Relaxed structures: R-3c AlF3(10-14) on Fm-3m Tl2PtCl6(110)

2 cells of AlF3(10-14) on 1 of Tl2PtCl6(110), with [20-2-1] along [1-10]; the film is strained by +1.1% and −1.0% in the plane and −0.5% along its normal. The learned potential PET-MAD placed the film on the substrate, for up to three pairs of terminations. DFT then relaxed up to 6 Å on each side of the interface, with the rest of the substrate held and the rest of the film rigid, and the same atoms of each slab alone.

The interface (32 Al, 36 Cl, 96 F, 6 Pt and 12 Tl atoms), relaxed in r2SCAN+rVV10:
182
Lattice="6.8572 0 0 0 9.6976 0 0 0 56" pbc="T T F"
Cl 1.765 4.833 7.291
Cl 5.082 4.837 7.286
Cl 3.429 2.512 8.946
Pt 3.426 4.846 8.915
Cl 3.422 7.182 8.924
Tl 0.007 2.535 8.994
Tl 0.001 7.185 8.971
Cl 1.784 4.849 10.591
Cl 5.069 4.851 10.589
Cl 1.653 0.001 10.765
Cl 5.2 9.696 10.77
Pt 0 0 12.414
Cl 6.855 2.333 12.414
Tl 3.427 2.435 12.405
Tl 3.433 7.269 12.399
Cl 0.001 7.366 12.416
Cl 1.646 0 14.066
Cl 5.212 0 14.066
Cl 1.783 4.849 14.204
Cl 5.074 4.849 14.204
Tl 0 2.424 15.849
Cl 3.429 2.521 15.849
Pt 3.429 4.849 15.849
Cl 3.429 7.176 15.849
Tl 0 7.273 15.849
Cl 1.783 4.849 17.495
Cl 5.074 4.849 17.495
Cl 1.646 0 17.632
Cl 5.212 0 17.632
Pt 0 0 19.278
Cl 0 2.327 19.278
Tl 3.429 2.424 19.278
Tl 3.429 7.273 19.278
Cl 0 7.37 19.278
Cl 1.646 0 20.923
Cl 5.212 0 20.923
Cl 1.783 4.849 21.061
Cl 5.074 4.849 21.061
Cl 3.435 2.512 22.688
Pt 3.429 4.839 22.706
Cl 3.426 7.172 22.705
Tl 0.001 7.273 22.71
Tl 0.018 2.425 22.756
Cl 1.774 4.821 24.35
Cl 5.087 4.838 24.345
Cl 5.295 0.057 24.499
Cl 1.682 0.028 24.684
Cl 6.792 7.333 26.022
Tl 3.349 7.104 26.071
Cl 6.816 2.286 26.247
Pt 6.818 9.653 26.221
Tl 3.485 2.571 26.263
Cl 5.056 9.562 27.773
Cl 1.479 9.348 28.028
F 1.834 5.966 28.172
F 4.877 6.234 28.188
F 2.024 2.543 28.383
F 4.711 2.756 28.742
Al 1.722 1.456 29.647
Al 5.076 1.424 29.721
F 6.824 1.737 29.658
F 3.391 0.81 29.785
Al 1.705 6.139 29.822
Al 5.098 6.051 29.826
F 6.82 6.548 29.758
F 3.387 5.586 30.052
F 5.564 4.634 30.741
F 2.076 7.64 30.666
F 5.506 9.635 30.716
F 2.08 2.746 30.84
F 1.396 0.311 31.089
F 4.836 7.254 31.097
F 1.317 5.099 31.201
F 4.835 2.282 31.297
F 0.092 8.12 32.184
Al 1.8 8.64 32.177
Al 5.241 8.65 32.188
F 3.516 9.111 32.212
F 0.088 3.216 32.318
Al 1.805 3.726 32.273
Al 5.23 3.72 32.269
F 3.519 4.256 32.276
F 5.646 0.361 33.232
F 5.645 5.202 33.222
F 2.196 7.174 33.205
F 2.246 2.311 33.267
F 1.523 4.746 33.724
F 4.96 7.606 33.658
F 1.527 9.614 33.673
F 4.942 2.79 33.768
F 3.656 0.829 34.724
Al 1.939 1.335 34.718
Al 5.37 1.335 34.718
F 0.224 1.845 34.713
F 3.656 5.678 34.724
Al 1.939 6.184 34.718
Al 5.37 6.183 34.718
F 0.224 6.694 34.713
F 2.358 2.778 35.714
F 5.792 4.736 35.714
F 2.358 7.627 35.714
F 5.792 9.585 35.714
F 1.662 0.36 36.206
F 5.1 2.311 36.207
F 1.662 5.209 36.206
F 5.1 7.16 36.207
F 0.369 3.253 37.206
Al 2.083 3.759 37.2
Al 5.509 3.759 37.2
F 3.794 4.27 37.195
F 0.369 8.102 37.206
Al 2.083 8.608 37.2
Al 5.509 8.608 37.2
F 3.794 9.119 37.195
F 5.928 0.354 38.196
F 2.505 2.311 38.196
F 5.928 5.203 38.196
F 2.505 7.16 38.196
F 5.232 2.785 38.688
F 1.813 4.735 38.689
F 5.232 7.633 38.688
F 1.813 9.584 38.689
F 3.938 0.829 39.688
Al 2.222 1.335 39.682
Al 5.653 1.335 39.682
F 0.507 1.845 39.676
F 3.938 5.678 39.688
Al 2.222 6.184 39.682
Al 5.653 6.183 39.682
F 0.507 6.694 39.676
F 2.64 2.778 40.678
F 6.074 4.736 40.678
F 2.64 7.627 40.678
F 6.074 9.585 40.678
F 1.945 0.36 41.17
F 5.383 2.311 41.171
F 1.945 5.209 41.17
F 5.383 7.16 41.171
F 0.651 3.253 42.17
Al 2.365 3.759 42.164
Al 5.792 3.759 42.164
F 4.076 4.27 42.158
F 0.651 8.102 42.17
Al 2.365 8.608 42.164
Al 5.792 8.608 42.164
F 4.076 9.119 42.158
F 6.198 0.376 43.147
F 6.198 5.224 43.147
F 2.79 2.3 43.16
F 2.79 7.148 43.16
F 5.497 2.811 43.67
F 2.085 4.714 43.681
F 5.497 7.659 43.67
F 2.085 9.563 43.681
F 4.239 0.816 44.612
Al 5.944 1.363 44.643
F 0.812 1.857 44.594
F 4.239 5.665 44.612
Al 5.944 6.212 44.643
F 0.812 6.706 44.594
Al 2.518 1.316 44.659
Al 2.518 6.165 44.659
F 6.441 4.786 45.606
F 6.441 9.635 45.606
F 2.998 2.712 45.671
F 2.998 7.561 45.671
F 2.266 0.384 46.21
F 5.681 2.262 46.207
F 2.266 5.233 46.21
F 5.681 7.111 46.207
F 0.964 3.197 46.911
F 0.964 8.046 46.911
Al 6.128 3.786 47.041
F 4.393 4.244 46.95
Al 6.128 8.635 47.041
F 4.393 9.093 46.95
Al 2.671 3.732 47.094
Al 2.671 8.58 47.094
F 6.388 4.466 48.528
F 6.388 9.315 48.528
F 2.806 3.31 48.673
F 2.806 8.159 48.673

The strained slab of R-3c AlF3(10-14) alone (32 Al and 96 F atoms), relaxed in r2SCAN+rVV10:
128
Lattice="6.8572 0 0 0 9.6976 0 0 0 33.6" pbc="T T F"
F 1.389 0.583 6.722
F 4.822 2.065 6.712
F 1.336 5.274 6.796
F 4.764 7.098 6.808
Al 1.622 1.293 8.184
Al 5.051 1.368 8.181
Al 1.614 6.106 8.188
Al 5.042 6.254 8.193
F 3.345 0.814 8.285
F 6.773 1.847 8.285
F 3.348 5.651 8.255
F 6.776 6.707 8.257
F 2.05 2.82 9.03
F 5.481 4.717 9.029
F 2.053 7.641 9.028
F 5.478 9.545 9.036
F 1.314 0.301 9.615
F 4.746 2.358 9.614
F 1.314 5.166 9.646
F 4.744 7.191 9.652
F 0.062 3.243 10.602
Al 1.785 3.732 10.591
Al 5.213 3.78 10.581
F 3.491 4.274 10.605
F 0.067 8.086 10.606
Al 1.788 8.578 10.58
Al 5.217 8.627 10.595
F 3.494 9.117 10.601
F 5.637 0.381 11.559
F 2.207 2.283 11.56
F 5.638 5.227 11.558
F 2.21 7.128 11.555
F 4.946 2.792 12.082
F 1.519 4.709 12.095
F 4.947 7.653 12.1
F 1.526 9.563 12.083
F 3.652 0.825 13.078
Al 1.935 1.331 13.072
Al 5.365 1.331 13.072
F 0.22 1.841 13.066
F 3.652 5.673 13.078
Al 1.935 6.18 13.072
Al 5.365 6.179 13.072
F 0.22 6.69 13.066
F 2.353 2.774 14.068
F 5.787 4.732 14.068
F 2.353 7.623 14.068
F 5.787 9.581 14.068
F 1.658 0.356 14.56
F 5.096 2.307 14.56
F 1.658 5.205 14.56
F 5.096 7.155 14.56
F 3.789 4.266 15.549
F 3.789 9.115 15.549
F 0.364 3.249 15.56
Al 2.078 3.755 15.554
Al 5.505 3.755 15.554
F 0.364 8.098 15.56
Al 2.078 8.604 15.554
Al 5.505 8.604 15.554
F 2.5 2.307 16.55
F 2.5 7.156 16.55
F 5.923 0.35 16.55
F 5.923 5.199 16.55
F 5.228 2.78 17.042
F 1.808 4.731 17.043
F 5.228 7.629 17.042
F 1.808 9.58 17.043
F 3.934 0.825 18.042
Al 2.217 1.331 18.036
Al 5.648 1.331 18.036
F 0.502 1.841 18.03
F 3.934 5.673 18.042
Al 2.217 6.18 18.036
Al 5.648 6.179 18.036
F 0.502 6.69 18.03
F 2.636 2.774 19.032
F 6.07 4.732 19.032
F 2.636 7.623 19.032
F 6.07 9.581 19.032
F 1.94 0.356 19.524
F 5.378 2.307 19.524
F 1.94 5.205 19.524
F 5.378 7.155 19.524
F 0.647 3.249 20.524
Al 2.361 3.755 20.518
Al 5.787 3.755 20.518
F 4.072 4.266 20.512
F 0.647 8.098 20.524
Al 2.361 8.604 20.518
Al 5.787 8.604 20.518
F 4.072 9.115 20.512
F 6.194 0.371 21.501
F 2.786 2.295 21.514
F 6.194 5.22 21.501
F 2.786 7.144 21.514
F 5.492 2.806 22.024
F 2.08 4.71 22.035
F 5.492 7.655 22.024
F 2.08 9.559 22.035
F 0.807 1.853 22.948
F 0.807 6.702 22.948
F 4.234 0.812 22.965
Al 2.513 1.312 23.013
Al 5.94 1.359 22.997
F 4.234 5.661 22.965
Al 2.513 6.161 23.013
Al 5.94 6.208 22.997
F 2.994 2.708 24.025
F 6.437 4.782 23.96
F 2.994 7.557 24.025
F 6.437 9.63 23.96
F 2.261 0.38 24.564
F 5.676 2.258 24.561
F 2.261 5.229 24.564
F 5.676 7.107 24.561
F 0.959 3.193 25.265
F 4.388 4.24 25.305
F 0.959 8.042 25.265
F 4.388 9.089 25.305
Al 2.666 3.727 25.448
Al 6.123 3.782 25.395
Al 2.666 8.576 25.448
Al 6.123 8.631 25.395
F 6.384 4.462 26.882
F 6.384 9.311 26.882
F 2.802 3.306 27.027
F 2.802 8.155 27.027

The interface (32 Al, 36 Cl, 96 F, 6 Pt and 12 Tl atoms), relaxed in r2SCAN+rVV10:
182
Lattice="6.8572 0 0 0 9.6976 0 0 0 56" pbc="T T F"
Cl 1.765 4.833 7.304
Cl 5.082 4.837 7.299
Pt 3.426 4.846 8.928
Cl 3.422 7.182 8.938
Tl 0.007 2.535 9.007
Cl 3.429 2.512 8.959
Tl 0.001 7.185 8.985
Cl 1.784 4.849 10.604
Cl 5.069 4.851 10.602
Cl 1.653 0.001 10.778
Cl 5.2 9.696 10.783
Pt 0 0 12.427
Cl 6.855 2.333 12.427
Tl 3.427 2.435 12.418
Tl 3.433 7.269 12.412
Cl 0.001 7.366 12.429
Cl 1.646 0 14.079
Cl 5.212 0 14.079
Cl 1.783 4.849 14.217
Cl 5.074 4.849 14.217
Tl 0 2.424 15.862
Cl 3.429 2.521 15.862
Pt 3.429 4.849 15.862
Cl 3.429 7.176 15.862
Tl 0 7.273 15.862
Cl 1.783 4.849 17.508
Cl 5.074 4.849 17.508
Cl 1.646 0 17.645
Cl 5.212 0 17.645
Pt 0 0 19.291
Cl 0 2.327 19.291
Tl 3.429 2.424 19.291
Tl 3.429 7.273 19.291
Cl 0 7.37 19.291
Cl 1.646 0 20.936
Cl 5.212 0 20.936
Cl 1.783 4.849 21.074
Cl 5.074 4.849 21.074
Cl 3.439 2.511 22.701
Pt 3.429 4.837 22.717
Cl 3.425 7.168 22.716
Tl 0.002 7.271 22.715
Tl 0.022 2.429 22.759
Cl 1.773 4.824 24.357
Cl 5.089 4.836 24.35
Cl 5.301 0.062 24.488
Cl 1.694 0.036 24.674
Cl 6.799 7.347 26.011
Tl 3.352 7.116 26.062
Cl 6.821 2.293 26.247
Pt 6.827 9.663 26.204
Tl 3.492 2.561 26.255
Cl 5.071 9.572 27.76
Cl 1.479 9.367 28.017
F 1.851 5.98 28.164
F 4.881 6.253 28.181
F 2.038 2.551 28.377
F 4.714 2.767 28.736
Al 1.73 1.469 29.64
Al 5.082 1.434 29.712
F 6.831 1.746 29.65
F 3.396 0.821 29.772
Al 5.109 6.066 29.815
Al 1.718 6.155 29.813
F 6.832 6.562 29.752
F 3.4 5.6 30.041
F 5.561 4.644 30.73
F 2.096 7.652 30.661
F 5.516 9.644 30.705
F 2.083 2.764 30.828
F 1.408 0.324 31.083
F 4.845 7.267 31.09
F 1.327 5.113 31.191
F 4.851 2.301 31.285
F 0.104 8.132 32.185
Al 1.812 8.652 32.172
Al 5.255 8.662 32.18
F 3.53 9.117 32.204
F 0.094 3.233 32.308
Al 1.813 3.741 32.266
Al 5.238 3.736 32.263
F 3.529 4.272 32.276
F 5.658 0.372 33.229
F 5.647 5.219 33.217
F 2.207 7.19 33.207
F 2.252 2.324 33.266
F 4.981 7.612 33.648
F 1.533 4.759 33.723
F 1.535 9.628 33.669
F 4.955 2.805 33.765
F 3.667 0.841 34.724
Al 1.95 1.347 34.719
Al 5.381 1.347 34.719
F 0.235 1.858 34.713
F 3.667 5.69 34.724
Al 1.95 6.196 34.719
Al 5.381 6.196 34.719
F 0.235 6.707 34.713
F 2.369 2.791 35.715
F 5.803 4.748 35.715
F 2.369 7.639 35.715
F 5.803 9.597 35.715
F 1.673 0.373 36.206
F 5.111 2.323 36.207
F 1.673 5.221 36.206
F 5.111 7.172 36.207
F 0.38 3.266 37.206
Al 2.094 3.771 37.201
Al 5.52 3.772 37.201
F 3.805 4.282 37.195
F 0.38 8.114 37.206
Al 2.094 8.62 37.201
Al 5.52 8.621 37.201
F 3.805 9.131 37.195
F 5.939 0.366 38.197
F 2.516 2.324 38.197
F 5.939 5.215 38.197
F 2.516 7.173 38.197
F 5.243 2.797 38.688
F 1.824 4.747 38.689
F 5.243 7.646 38.688
F 1.824 9.596 38.689
F 3.95 0.841 39.688
Al 2.233 1.347 39.683
Al 5.664 1.347 39.683
F 0.518 1.858 39.677
F 3.95 5.69 39.688
Al 2.233 6.196 39.683
Al 5.664 6.196 39.683
F 0.518 6.707 39.677
F 2.652 2.791 40.679
F 6.086 4.748 40.679
F 2.652 7.639 40.679
F 6.086 9.597 40.679
F 1.956 0.373 41.17
F 5.394 2.323 41.171
F 1.956 5.221 41.17
F 5.394 7.172 41.171
F 0.662 3.266 42.17
Al 2.376 3.771 42.165
Al 5.803 3.772 42.165
F 4.088 4.282 42.159
F 0.662 8.114 42.17
Al 2.376 8.62 42.165
Al 5.803 8.621 42.165
F 4.088 9.131 42.159
F 2.798 2.303 43.128
F 2.798 7.151 43.128
F 6.255 0.381 43.154
F 6.255 5.23 43.154
F 5.519 2.82 43.679
F 2.13 4.728 43.677
F 5.519 7.669 43.679
F 2.13 9.577 43.677
F 4.252 0.837 44.618
Al 2.531 1.342 44.644
Al 5.958 1.367 44.645
F 0.818 1.889 44.611
F 4.252 5.686 44.618
Al 2.531 6.191 44.644
Al 5.958 6.216 44.645
F 0.818 6.737 44.611
F 3.006 2.749 45.619
F 6.431 4.808 45.636
F 3.006 7.598 45.619
F 6.431 9.657 45.636
F 2.259 0.421 46.183
F 5.688 2.286 46.182
F 2.259 5.269 46.183
F 5.688 7.135 46.182
F 0.968 3.271 46.934
F 4.396 4.308 46.939
F 0.968 8.12 46.934
F 4.396 9.157 46.939
Al 2.69 3.757 47.05
Al 6.106 3.784 47.072
Al 2.69 8.606 47.05
Al 6.106 8.633 47.072
F 2.879 3.191 48.596
F 6.265 4.241 48.643
F 2.879 8.04 48.596
F 6.265 9.09 48.643

The strained slab of R-3c AlF3(10-14) alone (32 Al and 96 F atoms), relaxed in r2SCAN+rVV10:
128
Lattice="6.8572 0 0 0 9.6976 0 0 0 33.6" pbc="T T F"
F 1.402 5.44 6.743
F 4.833 6.941 6.739
F 1.354 0.448 6.811
F 4.779 2.266 6.822
Al 1.628 1.277 8.205
Al 5.056 1.423 8.208
Al 1.637 6.154 8.202
Al 5.066 6.234 8.202
F 3.361 0.823 8.276
F 6.789 1.875 8.275
F 3.361 5.676 8.306
F 6.79 6.715 8.305
F 2.063 2.811 9.049
F 5.494 9.585 9.049
F 5.495 4.708 9.054
F 2.066 7.681 9.054
F 1.328 5.161 9.635
F 4.759 7.232 9.633
F 1.329 0.334 9.665
F 4.755 2.36 9.67
F 0.077 3.251 10.632
Al 1.799 3.743 10.604
Al 5.228 3.795 10.614
F 3.505 4.283 10.629
F 0.078 8.11 10.63
Al 1.801 8.597 10.613
Al 5.229 8.65 10.603
F 3.507 9.14 10.63
F 5.647 0.402 11.576
F 2.219 2.294 11.577
F 5.647 5.25 11.574
F 2.222 7.142 11.575
F 4.96 2.817 12.117
F 1.531 4.729 12.108
F 4.959 7.662 12.105
F 1.534 9.573 12.119
F 3.664 0.841 13.094
Al 1.947 1.348 13.088
Al 5.377 1.347 13.088
F 0.232 1.858 13.083
F 3.664 5.69 13.094
Al 1.947 6.196 13.088
Al 5.377 6.196 13.088
F 0.232 6.707 13.083
F 2.365 2.791 14.084
F 5.8 4.748 14.084
F 2.365 7.64 14.084
F 5.8 9.597 14.084
F 1.67 0.373 14.576
F 5.107 2.323 14.577
F 1.67 5.222 14.576
F 5.107 7.172 14.577
F 0.376 3.266 15.576
Al 2.09 3.772 15.57
Al 5.517 3.772 15.57
F 3.801 4.282 15.565
F 0.376 8.115 15.576
Al 2.09 8.62 15.57
Al 5.517 8.621 15.57
F 3.801 9.131 15.565
F 5.935 0.366 16.566
F 2.512 2.324 16.566
F 5.935 5.215 16.566
F 2.512 7.173 16.566
F 5.239 2.797 17.058
F 1.82 4.748 17.059
F 5.239 7.646 17.058
F 1.82 9.597 17.059
F 0.514 1.858 18.047
F 0.514 6.707 18.047
F 3.946 0.841 18.058
Al 2.229 1.348 18.052
Al 5.66 1.347 18.052
F 3.946 5.69 18.058
Al 2.229 6.196 18.052
Al 5.66 6.196 18.052
F 2.648 2.791 19.048
F 6.082 4.748 19.048
F 2.648 7.64 19.048
F 6.082 9.597 19.048
F 1.952 0.373 19.54
F 5.39 2.323 19.541
F 1.952 5.222 19.54
F 5.39 7.172 19.541
F 0.659 3.266 20.54
Al 2.373 3.772 20.534
Al 5.799 3.772 20.534
F 4.084 4.282 20.529
F 0.659 8.115 20.54
Al 2.373 8.62 20.534
Al 5.799 8.621 20.534
F 4.084 9.131 20.529
F 6.251 0.381 21.523
F 2.795 2.303 21.498
F 6.251 5.23 21.523
F 2.795 7.152 21.498
F 5.516 2.82 22.049
F 2.126 4.729 22.046
F 5.516 7.669 22.049
F 2.126 9.577 22.046
F 4.248 0.837 22.988
Al 2.528 1.342 23.014
Al 5.954 1.367 23.015
F 0.814 1.889 22.98
F 4.248 5.686 22.988
Al 2.528 6.191 23.014
Al 5.954 6.216 23.015
F 0.814 6.738 22.98
F 3.002 2.749 23.988
F 6.427 4.808 24.005
F 3.002 7.598 23.988
F 6.427 9.657 24.005
F 2.255 0.421 24.552
F 5.684 2.286 24.552
F 2.255 5.27 24.552
F 5.684 7.135 24.552
F 0.965 3.271 25.304
F 4.392 4.309 25.308
F 0.965 8.12 25.304
F 4.392 9.157 25.308
Al 2.686 3.758 25.42
Al 6.102 3.784 25.442
Al 2.686 8.607 25.42
Al 6.102 8.633 25.442
F 2.875 3.192 26.965
F 6.261 4.241 27.013
F 2.875 8.04 26.965
F 6.261 9.09 27.013

The interface (32 Al, 36 Cl, 96 F, 6 Pt and 12 Tl atoms), relaxed in r2SCAN+rVV10:
182
Lattice="6.8572 0 0 0 9.6976 0 0 0 56" pbc="T T F"
Cl 1.765 4.833 7.324
Cl 5.082 4.837 7.319
Pt 3.426 4.846 8.948
Tl 0.007 2.535 9.027
Cl 3.429 2.512 8.979
Tl 0.001 7.185 9.004
Cl 3.422 7.182 8.957
Cl 1.784 4.849 10.624
Cl 5.069 4.851 10.621
Cl 1.653 0.001 10.798
Cl 5.2 9.696 10.803
Pt 0 0 12.447
Cl 6.855 2.333 12.446
Tl 3.427 2.435 12.438
Tl 3.433 7.269 12.432
Cl 0.001 7.366 12.449
Cl 1.646 0 14.099
Cl 5.212 0 14.099
Cl 1.783 4.849 14.236
Cl 5.074 4.849 14.236
Tl 0 2.424 15.882
Cl 3.429 2.521 15.882
Pt 3.429 4.849 15.882
Cl 3.429 7.176 15.882
Tl 0 7.273 15.882
Cl 1.783 4.849 17.527
Cl 5.074 4.849 17.527
Cl 1.646 0 17.665
Cl 5.212 0 17.665
Pt 0 0 19.311
Cl 0 2.327 19.311
Tl 3.429 2.424 19.311
Tl 3.429 7.273 19.311
Cl 0 7.37 19.311
Cl 1.646 0 20.956
Cl 5.212 0 20.956
Cl 1.783 4.849 21.093
Cl 5.074 4.849 21.093
Tl 0.007 2.412 22.704
Pt 3.43 4.89 22.747
Cl 3.477 7.214 22.661
Tl 6.799 7.243 22.691
Cl 3.391 2.554 22.83
Cl 5.106 4.901 24.373
Cl 1.784 4.994 24.395
Cl 1.591 9.233 24.496
Cl 5.247 0.192 24.655
Cl 0.53 2.293 25.884
Pt 0.109 0.022 26.181
Tl 3.473 2.89 26.294
Cl 6.557 7.431 26.428
Tl 3.577 6.778 26.744
Cl 1.975 9.33 27.584
Cl 5.389 0.839 27.772
F 5.019 4.745 28.247
F 1.917 4.784 28.242
F 4.558 8.066 29.037
F 1.156 1.706 29.227
F 6.837 9.127 29.843
Al 1.611 0.216 29.895
F 3.401 0.532 29.861
F 0.043 4.422 29.869
Al 1.786 4.745 29.916
Al 5.19 4.932 29.911
Al 5.063 9.494 29.851
F 3.467 5.367 30.062
F 5.532 1.348 30.789
F 5.617 6.354 30.838
F 2.096 8.306 30.756
F 2.196 3.353 30.88
F 4.899 3.735 31.172
F 1.421 5.93 31.193
F 1.43 0.891 31.542
F 4.854 8.743 31.46
Al 5.313 2.346 32.275
F 0.155 2.908 32.297
F 3.578 6.78 32.296
Al 1.876 7.327 32.267
F 3.587 1.9 32.359
Al 1.868 2.39 32.389
Al 5.296 7.288 32.372
F 0.157 7.79 32.368
F 5.737 0.954 33.331
F 2.281 3.865 33.329
F 5.706 5.811 33.312
F 2.295 8.731 33.318
F 1.605 6.265 33.75
F 5.054 3.416 33.75
F 1.589 1.481 33.904
F 5.024 8.216 33.881
F 3.728 0.502 34.816
F 0.303 4.335 34.828
Al 2.017 4.84 34.822
Al 5.443 4.841 34.822
F 3.728 5.351 34.816
F 0.303 9.183 34.828
Al 2.017 9.689 34.822
Al 5.443 9.69 34.822
F 5.862 1.435 35.818
F 2.439 3.393 35.818
F 5.862 6.284 35.818
F 2.439 8.242 35.818
F 1.747 0.968 36.31
F 5.166 3.866 36.309
F 1.747 5.816 36.31
F 5.166 8.715 36.309
F 3.873 1.91 37.309
Al 2.156 2.416 37.304
Al 5.587 2.416 37.304
F 0.441 2.927 37.298
F 3.873 6.759 37.309
Al 2.156 7.265 37.304
Al 5.587 7.265 37.304
F 0.441 7.776 37.298
F 6.009 0.968 38.3
F 2.575 3.859 38.3
F 6.009 5.817 38.3
F 2.575 8.708 38.3
F 1.879 1.442 38.791
F 5.317 3.392 38.792
F 1.879 6.29 38.791
F 5.317 8.241 38.792
F 4.011 0.502 39.78
F 0.586 4.335 39.791
Al 2.299 4.84 39.786
Al 5.726 4.841 39.786
F 4.011 5.351 39.78
F 0.586 9.183 39.791
Al 2.299 9.689 39.786
Al 5.726 9.69 39.786
F 6.145 1.435 40.782
F 2.721 3.393 40.782
F 6.145 6.284 40.782
F 2.721 8.242 40.782
F 2.029 0.968 41.274
F 5.449 3.866 41.273
F 2.029 5.816 41.274
F 5.449 8.715 41.273
F 4.155 1.91 42.273
Al 2.438 2.416 42.268
Al 5.869 2.416 42.268
F 0.723 2.927 42.262
F 4.155 6.759 42.273
Al 2.438 7.265 42.268
Al 5.869 7.265 42.268
F 0.723 7.776 42.262
F 6.289 0.95 43.252
F 2.852 3.882 43.253
F 6.289 5.799 43.252
F 2.852 8.731 43.253
F 2.165 1.469 43.783
F 5.586 3.367 43.779
F 2.165 6.318 43.783
F 5.586 8.216 43.779
F 4.304 0.519 44.734
F 0.879 4.324 44.729
F 4.304 5.368 44.734
F 0.879 9.173 44.729
Al 2.585 0.016 44.755
Al 6.011 4.817 44.755
Al 2.585 4.865 44.755
Al 6.011 9.666 44.755
F 6.488 1.391 45.725
F 3.059 3.448 45.723
F 6.488 6.239 45.725
F 3.059 8.297 45.723
F 2.322 0.94 46.309
F 5.757 3.888 46.31
F 2.322 5.788 46.309
F 5.757 8.736 46.31
F 4.457 1.896 47.069
F 1.027 2.93 47.068
F 4.457 6.745 47.069
F 1.027 7.779 47.068
Al 6.183 2.366 47.171
Al 2.755 2.465 47.165
Al 6.183 7.215 47.171
Al 2.755 7.314 47.165
F 6.416 1.644 48.637
F 2.992 3.189 48.628
F 6.416 6.492 48.637
F 2.992 8.038 48.628

The strained slab of R-3c AlF3(10-14) alone (32 Al and 96 F atoms), relaxed in r2SCAN+rVV10:
128
Lattice="6.8572 0 0 0 9.6976 0 0 0 33.6" pbc="T T F"
F 4.902 4.089 6.788
F 1.474 5.571 6.791
F 1.423 0.893 6.873
F 4.851 8.754 6.877
Al 1.701 0.053 8.261
F 3.436 0.505 8.325
Al 5.136 4.791 8.254
Al 1.707 4.867 8.255
F 0.007 9.149 8.325
Al 5.13 9.6 8.261
F 0.002 4.31 8.36
F 3.431 5.345 8.361
F 5.567 1.439 9.101
F 2.136 3.343 9.108
F 5.562 6.315 9.107
F 2.138 8.214 9.101
F 1.403 0.992 9.722
F 4.83 3.796 9.685
F 1.4 5.862 9.687
F 4.831 8.665 9.724
F 3.579 1.885 10.683
Al 1.873 2.427 10.667
Al 5.302 2.375 10.653
F 0.15 2.916 10.681
F 3.579 6.741 10.679
Al 5.302 7.229 10.667
Al 1.873 7.281 10.655
F 0.151 7.772 10.68
F 5.722 0.927 11.629
F 2.293 3.88 11.629
F 5.724 5.775 11.629
F 2.294 8.729 11.63
F 1.604 1.452 12.172
F 5.038 3.364 12.156
F 1.603 6.293 12.157
F 5.036 8.206 12.171
F 3.734 0.491 13.136
F 0.309 4.323 13.148
Al 2.023 4.829 13.142
Al 5.45 4.829 13.142
F 3.734 5.34 13.136
F 0.309 9.172 13.148
Al 2.023 9.678 13.142
Al 5.45 9.678 13.142
F 5.868 1.423 14.138
F 2.445 3.381 14.138
F 5.868 6.272 14.138
F 2.445 8.23 14.138
F 1.753 0.956 14.63
F 5.173 3.854 14.629
F 1.753 5.805 14.63
F 5.173 8.703 14.629
F 3.879 1.899 15.63
Al 2.162 2.405 15.624
Al 5.593 2.404 15.624
F 0.447 2.915 15.618
F 3.879 6.747 15.63
Al 2.162 7.253 15.624
Al 5.593 7.253 15.624
F 0.447 7.764 15.618
F 6.015 0.957 16.62
F 2.581 3.848 16.62
F 6.015 5.805 16.62
F 2.581 8.697 16.62
F 1.885 1.43 17.111
F 5.323 3.38 17.113
F 1.885 6.279 17.111
F 5.323 8.229 17.113
F 4.017 0.491 18.101
F 0.592 4.323 18.112
Al 2.305 4.829 18.106
Al 5.732 4.829 18.106
F 4.017 5.34 18.101
F 0.592 9.172 18.112
Al 2.305 9.678 18.106
Al 5.732 9.678 18.106
F 6.151 1.423 19.102
F 2.728 3.381 19.102
F 6.151 6.272 19.102
F 2.728 8.23 19.102
F 2.035 0.956 19.595
F 5.455 3.854 19.593
F 2.035 5.805 19.595
F 5.455 8.703 19.593
F 4.161 1.899 20.594
Al 2.445 2.405 20.588
Al 5.875 2.404 20.588
F 0.729 2.915 20.582
F 4.161 6.747 20.594
Al 2.445 7.253 20.588
Al 5.875 7.253 20.588
F 0.729 7.764 20.582
F 6.295 0.938 21.572
F 2.858 3.87 21.573
F 6.295 5.787 21.572
F 2.858 8.719 21.573
F 2.171 1.457 22.104
F 5.592 3.355 22.099
F 2.171 6.306 22.104
F 5.592 8.204 22.099
F 0.885 4.312 23.049
F 0.885 9.161 23.049
Al 2.591 0.005 23.075
F 4.31 0.508 23.054
Al 6.018 4.806 23.075
Al 2.591 4.854 23.075
F 4.31 5.357 23.054
Al 6.018 9.654 23.075
F 6.494 1.379 24.045
F 3.066 3.436 24.043
F 6.494 6.228 24.045
F 3.066 8.285 24.043
F 2.328 0.928 24.629
F 5.763 3.876 24.63
F 2.328 5.777 24.629
F 5.763 8.725 24.63
F 4.463 1.885 25.389
F 1.033 2.919 25.388
F 4.463 6.734 25.389
F 1.033 7.768 25.388
Al 6.189 2.354 25.491
Al 2.761 2.453 25.485
Al 6.189 7.203 25.491
Al 2.761 7.302 25.485
F 2.998 3.178 26.949
F 2.998 8.026 26.949
F 6.422 1.632 26.957
F 6.422 6.481 26.957
